Relaxed structures from a DFT study of a free-standing 0.87 nm diameter [100] nanowire of PtAl (P213); 20 atoms per repeat

They can include metastable forms, forms that only their symmetry keeps from distorting, and reference structures, such as a clean host or a free molecule. Many lattices were held, and may come from another functional.

A wire (10 Al and 10 Pt atoms), relaxed in PBEsol:
20
Lattice="4.8774 0 0 0 18.7 0 0 -9.35 16.1947" pbc="T F F"
Al 0.759 2.238 5.39
Pt 1.668 4.562 5.355
Al 0.681 6.942 5.394
Al 4.112 4.538 5.924
Pt 3.149 6.916 6.132
Pt 3.225 2.22 6.161
Pt 0.781 1.327 7.714
Al 1.745 3.638 7.714
Pt 0.793 5.981 7.698
Al 1.828 8.431 7.77
Pt 4.263 8.293 8.39
Al 3.191 1.221 8.476
Pt 4.174 3.757 8.497
Al 3.179 6.018 8.51
Al 0.738 2.093 10.103
Al 0.694 7.004 10.121
Pt 1.567 4.542 10.171
Pt 3.176 2.288 10.705
Pt 3.149 6.878 10.762
Al 4.056 4.612 10.958

A wire (10 Al and 10 Pt atoms), relaxed in r2SCAN:
20
Lattice="4.8774 0 0 0 18.7 0 0 -9.35 16.1947" pbc="T F F"
Pt 1.655 4.545 5.338
Al 0.758 2.226 5.386
Al 0.694 6.926 5.378
Al 4.103 4.535 5.928
Pt 3.229 2.208 6.145
Pt 3.164 6.921 6.114
Pt 0.787 1.326 7.718
Al 1.73 3.648 7.702
Pt 0.801 6.004 7.698
Al 1.835 8.435 7.749
Pt 4.268 8.322 8.401
Al 3.191 1.254 8.487
Pt 4.149 3.773 8.49
Al 3.181 6.046 8.523
Al 0.739 2.098 10.095
Al 0.693 6.998 10.123
Pt 1.559 4.53 10.182
Pt 3.183 2.258 10.74
Pt 3.159 6.856 10.798
Al 4.05 4.589 10.953
